Relaxed structures from a DFT study of interstitial O at the 90° Shockley partial in Si (Fd-3m)

They can include metastable forms and reference structures, such as a clean host or a free molecule. Learned potentials proposed many of the starting structures, and made any amorphous part.

The defect in the dipole's cell (OSi576, charge -2, net moment 0.3 μB), relaxed in r2SCAN:
577
Lattice="18.8433 -18.9121 -0.0004 21.0148 18.9121 -0.0003 0 0 15.3992" pbc="T T T"
Si 16.468 -12.988 0.048
Si 23.089 -12.99 0.045
Si 18.68 -12.203 0.04
Si 25.261 -12.155 0.037
Si 11.948 -9.831 0.035
Si 18.636 -9.844 -0.001
Si 14.181 -9.036 0.002
Si 9.703 -5.791 0.048
O 29.647 2.686 0.029
Si 26.254 9.057 0.001
Si 21.786 9.853 -0.001
Si 28.493 9.853 0.035
Si 15.164 12.176 0.035
Si 21.753 12.212 0.04
Si 17.34 13.005 0.043
Si 23.969 12.999 0.049
Si 21.02 -16.152 0.101
Si 16.586 -15.347 0.092
Si 7.475 -6.66 0.053
Si 9.695 -3.375 0.069
Si 31.767 -2.855 0.125
Si 5.068 -2.749 0.108
Si 35.398 2.761 0.111
Si 8.652 2.896 0.129
Si 31.083 3.466 0.09
Si 4.35 3.569 0.101
Si 30.779 5.841 0.054
Si 32.996 6.696 0.054
Si 17.241 15.357 0.097
Si 23.872 15.358 0.092
Si 19.419 16.163 0.1
Si 37.955 -0.391 0.183
Si 2.489 0.402 0.188
Si 35.702 0.402 0.247
Si 4.743 -0.393 0.255
Si 31.301 -0.57 0.508
Si 9.096 0.616 0.528
Si 29.025 -0.594 1.425
Si 11.361 0.623 1.435
Si 15.738 -0.399 1.697
Si 24.62 0.393 1.716
Si 26.364 -5.92 1.848
Si 26.418 -3.582 1.809
Si 13.143 -3.478 1.827
Si 19.877 -3.544 1.834
Si 28.634 -2.882 1.785
Si 15.439 -2.744 1.823
Si 22.107 -2.74 1.824
Si 22.369 -0.392 1.771
Si 17.992 0.394 1.76
Si 18.276 2.742 1.82
Si 24.883 2.742 1.846
Si 11.78 2.906 1.786
Si 13.993 3.594 1.806
Si 20.507 3.553 1.833
Si 14.056 5.933 1.845
Si 15.301 -9.832 1.933
Si 21.947 -9.842 1.92
Si 28.521 -9.794 1.867
Si 17.529 -9.051 1.92
Si 24.142 -9.034 1.909
Si 30.734 -6.78 1.862
Si 17.552 -6.691 1.879
Si 24.156 -6.69 1.869
Si 13.079 -5.857 1.881
Si 19.78 -5.901 1.871
Si 27.152 3.478 1.86
Si 20.628 5.911 1.87
Si 27.327 5.855 1.876
Si 16.262 6.705 1.867
Si 22.86 6.703 1.88
Si 9.691 6.801 1.862
Si 16.281 9.05 1.907
Si 22.898 9.065 1.92
Si 11.905 9.815 1.866
Si 25.13 9.848 1.931
Si 18.478 9.856 1.919
Si 17.716 -16.142 2.029
Si 19.909 -15.349 2.02
Si 13.122 -13.001 1.992
Si 19.795 -12.993 1.972
Si 15.341 -12.198 1.971
Si 21.991 -12.196 1.964
Si 10.812 -9.03 1.961
Si 10.823 -6.626 1.962
Si 32.912 -5.968 1.964
Si 6.319 -5.888 1.983
Si 32.85 -3.635 2.033
Si 6.247 -3.515 2.02
Si 34.988 -2.758 2.033
Si 8.467 -2.65 2.03
Si 5.446 2.769 2.036
Si 7.573 3.662 2.04
Si 7.512 5.994 1.968
Si 29.599 6.617 1.96
Si 29.607 9.023 1.96
Si 18.439 12.211 1.963
Si 25.107 12.218 1.968
Si 20.639 13.004 1.971
Si 20.535 15.36 2.018
Si 22.733 16.151 2.025
Si 1.417 -0.4 2.107
Si 39.025 0.409 2.105
Si 32.105 2.684 2.087
Si 34.287 3.547 2.057
Si 34.63 -0.412 2.191
Si 5.81 0.42 2.204
Si 8.089 -0.311 2.388
Si 32.354 0.322 2.369
Si 12.376 -0.308 3.43
Si 28.021 0.313 3.428
Si 25.726 -0.394 3.607
Si 14.665 0.401 3.599
Si 29.64 -3.734 3.734
Si 23.185 -3.528 3.75
Si 25.407 -2.737 3.727
Si 12.022 -2.65 3.744
Si 19.061 -0.401 3.695
Si 21.304 0.411 3.702
Si 14.997 2.746 3.723
Si 28.385 2.654 3.72
Si 17.216 3.539 3.749
Si 10.778 3.756 3.736
Si 25.226 -9.821 3.839
Si 20.854 -9.046 3.84
Si 27.423 -9.045 3.795
Si 14.191 -6.671 3.812
Si 20.877 -6.688 3.8
Si 27.421 -6.724 3.777
Si 29.639 -6.04 3.774
Si 16.443 -5.904 3.798
Si 23.09 -5.884 3.79
Si 16.538 -3.543 3.755
Si 18.793 -2.752 3.755
Si 21.573 2.76 3.765
Si 23.82 3.551 3.777
Si 17.325 5.896 3.788
Si 23.966 5.912 3.799
Si 10.784 6.063 3.775
Si 13.002 6.742 3.774
Si 19.539 6.702 3.8
Si 26.224 6.676 3.81
Si 13.002 9.063 3.793
Si 19.571 9.06 3.839
Si 15.198 9.841 3.836
Si 21.786 9.853 3.85
Si 16.472 -12.985 3.904
Si 23.09 -12.99 3.895
Si 18.683 -12.199 3.892
Si 25.261 -12.155 3.887
Si 11.929 -9.851 3.885
Si 18.641 -9.84 3.85
Si 14.166 -9.05 3.852
Si 7.475 -6.659 3.902
Si 9.703 -5.791 3.898
Si 9.695 -3.375 3.918
Si 30.736 3.38 3.901
Si 30.722 5.792 3.898
Si 32.954 6.663 3.903
Si 26.254 9.056 3.852
Si 28.494 9.854 3.884
Si 15.164 12.177 3.884
Si 21.753 12.213 3.891
Si 17.34 13.005 3.894
Si 23.969 12.998 3.899
Si 17.24 15.357 3.95
Si 23.872 15.357 3.942
Si 21.02 -16.152 3.954
Si 16.6 -15.343 3.958
Si 31.768 -2.871 3.971
Si 5.068 -2.75 3.958
Si 37.952 -0.393 4.034
Si 2.489 0.402 4.038
Si 35.418 2.762 3.986
Si 8.652 2.896 3.977
Si 4.351 3.569 3.952
Si 19.419 16.162 3.951
Si 4.743 -0.393 4.105
Si 35.698 0.4 4.096
Si 31.323 -0.588 4.359
Si 9.095 0.617 4.378
Si 29.053 -0.6 5.288
Si 11.36 0.623 5.284
Si 15.735 -0.402 5.548
Si 28.64 -2.884 5.636
Si 22.396 -0.38 5.612
Si 17.991 0.394 5.613
Si 24.654 0.408 5.556
Si 11.777 2.906 5.636
Si 28.522 -9.795 5.717
Si 30.733 -6.779 5.711
Si 17.552 -6.693 5.728
Si 24.159 -6.688 5.718
Si 13.077 -5.859 5.732
Si 19.782 -5.898 5.719
Si 26.365 -5.916 5.697
Si 26.425 -3.577 5.658
Si 13.141 -3.48 5.678
Si 19.886 -3.54 5.681
Si 15.435 -2.745 5.673
Si 22.12 -2.73 5.671
Si 18.274 2.743 5.674
Si 24.965 2.751 5.673
Si 27.274 3.48 5.667
Si 13.99 3.594 5.654
Si 20.502 3.555 5.692
Si 14.056 5.934 5.694
Si 20.631 5.912 5.721
Si 27.339 5.859 5.729
Si 16.26 6.707 5.717
Si 22.865 6.704 5.73
Si 9.691 6.8 5.712
Si 11.905 9.816 5.716
Si 13.095 -13.021 5.833
Si 19.797 -12.992 5.823
Si 15.322 -12.211 5.818
Si 21.992 -12.195 5.814
Si 15.293 -9.841 5.781
Si 21.949 -9.841 5.77
Si 17.523 -9.056 5.769
Si 10.811 -9.03 5.811
Si 24.143 -9.032 5.759
Si 10.823 -6.627 5.811
Si 32.912 -5.971 5.814
Si 6.319 -5.887 5.833
Si 7.514 5.993 5.818
Si 29.596 6.624 5.81
Si 29.608 9.028 5.81
Si 16.28 9.052 5.757
Si 22.899 9.066 5.77
Si 25.131 9.848 5.782
Si 18.477 9.857 5.768
Si 18.439 12.211 5.813
Si 25.108 12.218 5.819
Si 20.638 13.005 5.821
Si 17.722 -16.141 5.885
Si 19.914 -15.348 5.875
Si 32.849 -3.639 5.884
Si 6.247 -3.515 5.87
Si 34.982 -2.753 5.882
Si 8.466 -2.65 5.879
Si 31.956 2.658 5.874
Si 5.449 2.768 5.885
Si 34.184 3.52 5.868
Si 7.576 3.661 5.89
Si 20.534 15.36 5.868
Si 22.733 16.151 5.875
Si 1.418 -0.4 5.957
Si 34.621 -0.404 6.044
Si 39.025 0.409 5.954
Si 5.81 0.419 6.054
Si 8.089 -0.311 6.238
Si 32.337 0.321 6.228
Si 12.373 -0.308 7.278
Si 28.028 0.315 7.287
Si 14.661 0.403 7.447
Si 19.071 -0.403 7.541
Si 25.735 -0.386 7.457
Si 21.32 0.411 7.542
Si 27.424 -9.043 7.644
Si 20.877 -6.687 7.648
Si 27.422 -6.722 7.625
Si 29.64 -6.041 7.625
Si 16.442 -5.906 7.647
Si 23.091 -5.88 7.638
Si 29.643 -3.735 7.587
Si 16.54 -3.545 7.602
Si 23.19 -3.523 7.598
Si 18.797 -2.752 7.601
Si 12.02 -2.65 7.593
Si 25.412 -2.732 7.575
Si 14.992 2.747 7.573
Si 28.388 2.655 7.595
Si 21.606 2.761 7.602
Si 17.208 3.542 7.597
Si 23.867 3.55 7.606
Si 10.778 3.756 7.587
Si 17.325 5.898 7.637
Si 23.973 5.911 7.649
Si 10.784 6.062 7.625
Si 13.002 6.742 7.624
Si 19.539 6.704 7.649
Si 13.002 9.063 7.643
Si 16.462 -12.991 7.748
Si 23.092 -12.989 7.744
Si 18.677 -12.202 7.739
Si 25.263 -12.154 7.737
Si 11.926 -9.856 7.735
Si 18.638 -9.842 7.698
Si 25.228 -9.82 7.688
Si 14.164 -9.053 7.701
Si 20.852 -9.046 7.689
Si 14.191 -6.673 7.66
Si 9.703 -5.79 7.748
Si 30.717 5.791 7.748
Si 26.228 6.674 7.661
Si 19.57 9.062 7.689
Si 26.257 9.054 7.702
Si 15.198 9.842 7.687
Si 21.786 9.854 7.699
Si 28.494 9.855 7.735
Si 15.163 12.177 7.736
Si 21.753 12.213 7.74
Si 17.338 13.007 7.744
Si 23.969 12.999 7.749
Si 21.031 -16.152 7.801
Si 16.562 -15.35 7.79
Si 7.475 -6.659 7.752
Si 9.694 -3.375 7.768
Si 31.772 -2.876 7.825
Si 5.069 -2.75 7.808
Si 35.361 2.758 7.807
Si 8.653 2.895 7.828
Si 30.726 3.375 7.769
Si 4.358 3.57 7.801
Si 32.948 6.658 7.752
Si 17.236 15.359 7.799
Si 23.872 15.358 7.792
Si 19.415 16.164 7.8
Si 37.949 -0.39 7.882
Si 2.49 0.401 7.888
Si 35.693 0.403 7.947
Si 4.744 -0.394 7.955
Si 31.322 -0.597 8.218
Si 9.095 0.616 8.228
Si 29.054 -0.601 9.147
Si 11.36 0.623 9.135
Si 15.736 -0.399 9.393
Si 24.655 0.408 9.403
Si 26.365 -5.916 9.546
Si 26.423 -3.576 9.508
Si 13.142 -3.479 9.525
Si 19.885 -3.542 9.529
Si 28.639 -2.887 9.488
Si 15.437 -2.744 9.52
Si 22.118 -2.732 9.519
Si 22.394 -0.384 9.461
Si 17.989 0.395 9.454
Si 18.275 2.743 9.513
Si 24.968 2.752 9.526
Si 11.777 2.906 9.487
Si 27.273 3.48 9.535
Si 13.99 3.595 9.506
Si 20.505 3.554 9.52
Si 14.056 5.934 9.545
Si 15.292 -9.843 9.63
Si 21.948 -9.841 9.618
Si 28.522 -9.795 9.566
Si 17.522 -9.057 9.618
Si 24.143 -9.031 9.607
Si 30.734 -6.781 9.561
Si 17.551 -6.695 9.576
Si 24.159 -6.687 9.567
Si 13.078 -5.858 9.58
Si 19.781 -5.9 9.568
Si 20.632 5.912 9.567
Si 27.34 5.86 9.585
Si 16.26 6.707 9.567
Si 22.865 6.703 9.578
Si 9.691 6.8 9.562
Si 16.28 9.052 9.608
Si 22.899 9.065 9.618
Si 11.905 9.814 9.566
Si 25.132 9.848 9.63
Si 18.477 9.858 9.618
Si 17.721 -16.142 9.712
Si 19.913 -15.348 9.711
Si 13.095 -13.021 9.682
Si 19.796 -12.992 9.668
Si 15.321 -12.212 9.666
Si 21.992 -12.195 9.662
Si 10.812 -9.029 9.661
Si 10.824 -6.625 9.661
Si 32.912 -5.97 9.668
Si 6.319 -5.888 9.683
Si 32.847 -3.638 9.742
Si 6.247 -3.515 9.72
Si 34.981 -2.752 9.734
Si 8.467 -2.65 9.729
Si 31.955 2.656 9.735
Si 5.45 2.768 9.737
Si 34.183 3.519 9.721
Si 7.576 3.661 9.741
Si 7.514 5.993 9.668
Si 29.598 6.625 9.663
Si 29.61 9.029 9.66
Si 18.438 12.212 9.662
Si 25.108 12.218 9.667
Si 20.638 13.005 9.67
Si 20.533 15.361 9.716
Si 22.732 16.151 9.723
Si 1.417 -0.4 9.806
Si 39.024 0.409 9.802
Si 34.621 -0.404 9.895
Si 5.811 0.42 9.904
Si 8.09 -0.312 10.088
Si 32.336 0.319 10.082
Si 12.376 -0.308 11.129
Si 28.02 0.311 11.135
Si 25.724 -0.395 11.308
Si 14.665 0.401 11.296
Si 29.64 -3.74 11.437
Si 23.185 -3.528 11.447
Si 18.793 -2.752 11.447
Si 25.406 -2.738 11.425
Si 12.022 -2.65 11.443
Si 19.06 -0.401 11.384
Si 21.302 0.411 11.383
Si 14.998 2.746 11.42
Si 21.577 2.76 11.441
Si 17.216 3.539 11.444
Si 23.827 3.55 11.435
Si 10.778 3.757 11.438
Si 18.64 -9.841 11.547
Si 25.226 -9.822 11.537
Si 20.853 -9.046 11.537
Si 27.423 -9.046 11.493
Si 14.191 -6.671 11.509
Si 20.876 -6.689 11.497
Si 27.421 -6.725 11.474
Si 29.641 -6.045 11.475
Si 16.442 -5.904 11.495
Si 23.089 -5.884 11.487
Si 16.538 -3.543 11.45
Si 28.389 2.65 11.461
Si 17.325 5.896 11.486
Si 23.97 5.911 11.498
Si 10.784 6.063 11.476
Si 13.002 6.742 11.474
Si 19.539 6.702 11.496
Si 26.227 6.677 11.514
Si 13.002 9.064 11.494
Si 19.571 9.06 11.537
Si 15.198 9.841 11.538
Si 21.786 9.853 11.548
Si 21.02 -16.152 11.648
Si 16.596 -15.345 11.626
Si 16.47 -12.987 11.593
Si 23.09 -12.991 11.593
Si 18.682 -12.199 11.587
Si 25.261 -12.156 11.586
Si 11.93 -9.852 11.584
Si 14.166 -9.05 11.55
Si 7.475 -6.66 11.603
Si 9.703 -5.791 11.598
Si 9.695 -3.375 11.618
Si 35.414 2.76 11.629
Si 30.735 3.382 11.637
Si 4.351 3.569 11.649
Si 30.724 5.792 11.599
Si 32.955 6.662 11.602
Si 26.255 9.056 11.551
Si 28.495 9.854 11.585
Si 15.164 12.177 11.587
Si 21.753 12.213 11.589
Si 17.339 13.006 11.594
Si 23.969 12.999 11.598
Si 17.239 15.359 11.648
Si 23.872 15.358 11.641
Si 19.418 16.162 11.649
Si 31.764 -2.866 11.679
Si 5.068 -2.749 11.657
Si 37.953 -0.392 11.732
Si 2.488 0.402 11.736
Si 8.653 2.896 11.679
Si 4.742 -0.393 11.804
Si 35.699 0.402 11.796
Si 31.307 -0.584 12.075
Si 9.096 0.617 12.078
Si 29.022 -0.612 13
Si 11.361 0.622 12.984
Si 15.737 -0.401 13.245
Si 24.617 0.394 13.245
Si 28.63 -2.899 13.336
Si 22.369 -0.385 13.302
Si 17.993 0.394 13.307
Si 11.78 2.906 13.336
Si 27.169 3.481 13.335
Si 28.521 -9.794 13.416
Si 30.734 -6.779 13.412
Si 17.552 -6.691 13.425
Si 24.155 -6.693 13.416
Si 13.079 -5.858 13.43
Si 19.781 -5.9 13.416
Si 26.361 -5.925 13.395
Si 26.414 -3.588 13.358
Si 13.142 -3.479 13.376
Si 19.878 -3.542 13.376
Si 15.437 -2.745 13.37
Si 22.109 -2.737 13.365
Si 18.278 2.743 13.366
Si 24.893 2.742 13.355
Si 13.993 3.593 13.354
Si 20.505 3.553 13.377
Si 14.056 5.933 13.394
Si 20.629 5.911 13.418
Si 27.333 5.856 13.436
Si 16.261 6.705 13.416
Si 22.861 6.703 13.426
Si 9.691 6.801 13.412
Si 11.905 9.815 13.417
Si 13.118 -13.006 13.526
Si 19.794 -12.994 13.519
Si 15.339 -12.2 13.514
Si 21.99 -12.197 13.512
Si 15.301 -9.832 13.478
Si 21.946 -9.844 13.468
Si 17.528 -9.052 13.467
Si 10.813 -9.031 13.511
Si 24.141 -9.036 13.457
Si 10.824 -6.627 13.51
Si 32.912 -5.966 13.517
Si 6.319 -5.888 13.532
Si 32.098 2.68 13.533
Si 34.283 3.539 13.541
Si 7.513 5.993 13.518
Si 29.603 6.615 13.517
Si 16.281 9.05 13.457
Si 29.607 9.022 13.512
Si 22.899 9.065 13.468
Si 25.13 9.848 13.48
Si 18.478 9.856 13.468
Si 18.439 12.21 13.512
Si 25.107 12.219 13.518
Si 20.638 13.004 13.52
Si 17.715 -16.142 13.569
Si 19.908 -15.349 13.566
Si 32.848 -3.633 13.589
Si 6.247 -3.515 13.57
Si 34.985 -2.753 13.583
Si 8.467 -2.65 13.579
Si 5.446 2.768 13.585
Si 7.573 3.661 13.59
Si 20.535 15.36 13.566
Si 22.733 16.151 13.573
Si 1.418 -0.4 13.656
Si 34.626 -0.405 13.745
Si 39.026 0.409 13.652
Si 5.809 0.42 13.753
Si 8.089 -0.311 13.937
Si 32.35 0.334 13.925
Si 12.376 -0.308 14.978
Si 27.865 0.2 14.981
Si 14.665 0.402 15.147
Si 25.62 -0.466 15.159
Si 19.065 -0.403 15.241
Si 21.311 0.409 15.242
Si 27.423 -9.043 15.343
Si 20.865 -6.699 15.348
Si 27.421 -6.722 15.325
Si 29.64 -6.04 15.326
Si 16.448 -5.9 15.347
Si 23.075 -5.903 15.338
Si 29.644 -3.734 15.288
Si 23.151 -3.555 15.298
Si 16.541 -3.54 15.302
Si 18.796 -2.751 15.301
Si 25.363 -2.792 15.276
Si 12.022 -2.651 15.293
Si 28.024 2.521 15.288
Si 14.998 2.746 15.272
Si 21.583 2.761 15.3
Si 17.217 3.539 15.296
Si 23.832 3.551 15.304
Si 10.778 3.756 15.286
Si 17.326 5.896 15.336
Si 23.962 5.912 15.348
Si 10.784 6.062 15.325
Si 13.002 6.741 15.324
Si 19.539 6.701 15.348
Si 13.003 9.063 15.343
Si 25.226 -9.82 15.387
Si 20.848 -9.054 15.388
Si 14.198 -6.662 15.36
Si 26.217 6.677 15.359
Si 19.571 9.06 15.388
Si 15.199 9.841 15.386
